Relaxed structures: Im-3m Nb(110) on Amm2 BaTiO3(010)

6 cells of Nb(110) on 2 of BaTiO3(010), with [1-1-1] along [001]; the film is strained by −0.4% and −1.6% in the plane and +1.7% along its normal. The learned potential PET-MAD placed the film on the substrate, for up to three pairs of terminations. DFT then relaxed up to 6 Å on each side of the interface, with the rest of the substrate held and the rest of the film rigid, and the same atoms of each slab alone.

The interface (Ba14Nb30O42Ti14), relaxed in r2SCAN+rVV10:
100
Lattice="0 5.6833 0 -7.9432 0 0 0 0 44.8" pbc="T T F"
O -5.959 1.417 7.205
O -1.988 1.417 7.205
Ba -7.94 0.006 8.264
Ba -3.968 0.006 8.264
Ti -5.948 2.628 8.447
Ti -1.976 2.628 8.447
O -3.977 3.015 8.362
O -0.005 3.015 8.362
O -5.961 4.432 9.748
O -1.989 4.432 9.748
O -5.957 1.513 9.867
O -1.985 1.513 9.867
O -3.975 0.065 11.197
O -0.003 0.065 11.197
Ba -7.94 2.854 11.247
Ba -3.969 2.854 11.247
Ti -5.951 5.599 11.194
Ti -1.98 5.599 11.194
O -5.957 4.354 12.611
O -1.986 4.354 12.611
O -5.957 1.513 12.657
O -1.986 1.513 12.657
Ba -3.972 0.007 14.051
Ba 0 0.007 14.051
Ti -5.957 2.783 14.051
Ti -1.986 2.783 14.051
O -3.972 2.919 14.051
O 0 2.919 14.051
O -5.957 1.513 15.445
O -1.986 1.513 15.445
O -5.957 4.354 15.492
O -1.986 4.354 15.492
O -3.972 0.078 16.886
O 0 0.078 16.886
Ba -3.972 2.849 16.886
Ba 0 2.849 16.886
Ti -5.957 5.625 16.886
Ti -1.986 5.625 16.886
O -5.957 1.513 18.326
O -1.986 1.513 18.326
O -5.957 4.354 18.279
O -1.986 4.354 18.279
Ba -3.972 0.007 19.72
Ba 0 0.007 19.72
Ti -5.957 2.783 19.72
Ti -1.986 2.783 19.72
O -3.972 2.919 19.72
O 0 2.919 19.72
O -5.963 1.467 21.163
O -1.983 1.46 21.156
O -5.965 4.319 21.209
O -1.985 4.316 21.221
Ti -5.951 0.006 22.489
Ti -1.991 0.024 22.506
Ba -3.957 2.882 22.526
Ba -0.006 2.879 22.526
O -3.981 0.062 22.569
O -0.005 0.059 22.613
O -2.037 1.47 24.037
O -5.935 1.474 24.064
O -5.922 4.328 24.07
O -2.041 4.315 24.108
Ba -7.931 0.06 25.31
Ba -3.958 0.055 25.298
Ti -5.925 2.872 25.29
Ti -1.903 2.859 25.323
O -0.036 2.961 25.333
O -4.017 2.897 25.652
O -1.82 1.397 26.917
O -6.255 1.889 27.004
Nb -2.821 2.777 28.249
Nb -0.111 1.787 28.289
Nb -5.434 3.551 28.301
Nb -2.682 5.613 28.355
Nb -5.344 0.677 28.455
Nb -0.078 4.517 28.541
Nb -1.435 0.816 30.652
Nb -4.051 1.736 30.693
Nb -6.696 2.657 30.675
Nb -1.432 3.654 30.675
Nb -4.055 4.574 30.686
Nb -6.691 5.488 30.694
Nb -5.38 0.782 33.01
Nb -0.084 1.73 33.01
Nb -2.732 2.677 33.01
Nb -5.38 3.624 33.01
Nb -0.084 4.571 33.01
Nb -2.732 5.519 33.01
Nb -1.411 0.783 35.387
Nb -4.059 1.73 35.387
Nb -6.707 2.678 35.387
Nb -1.411 3.625 35.387
Nb -4.059 4.572 35.387
Nb -6.707 5.519 35.387
Nb -5.385 0.779 37.642
Nb -0.089 1.726 37.642
Nb -2.737 2.673 37.642
Nb -5.385 3.62 37.642
Nb -0.089 4.568 37.642
Nb -2.737 5.515 37.642

The strained slab of Im-3m Nb(110) alone (Nb30), relaxed in r2SCAN+rVV10:
30
Lattice="0 5.6833 0 -7.9432 0 0 0 0 22.4" pbc="T T F"
Nb -5.438 0.775 6.602
Nb -0.143 1.722 6.602
Nb -2.791 2.67 6.602
Nb -5.438 3.617 6.602
Nb -0.143 4.564 6.602
Nb -2.791 5.511 6.602
Nb -1.465 0.775 8.856
Nb -4.113 1.722 8.856
Nb -6.761 2.669 8.856
Nb -1.465 3.616 8.856
Nb -4.113 4.564 8.856
Nb -6.761 5.511 8.856
Nb -5.436 0.776 11.197
Nb -0.141 1.723 11.197
Nb -2.789 2.67 11.197
Nb -5.436 3.617 11.197
Nb -0.141 4.564 11.197
Nb -2.789 5.512 11.197
Nb -1.468 0.776 13.574
Nb -4.116 1.724 13.574
Nb -6.764 2.671 13.574
Nb -1.468 3.618 13.574
Nb -4.116 4.565 13.574
Nb -6.764 5.513 13.574
Nb -5.441 0.772 15.829
Nb -0.146 1.719 15.829
Nb -2.793 2.666 15.829
Nb -5.441 3.614 15.829
Nb -0.146 4.561 15.829
Nb -2.793 5.508 15.829
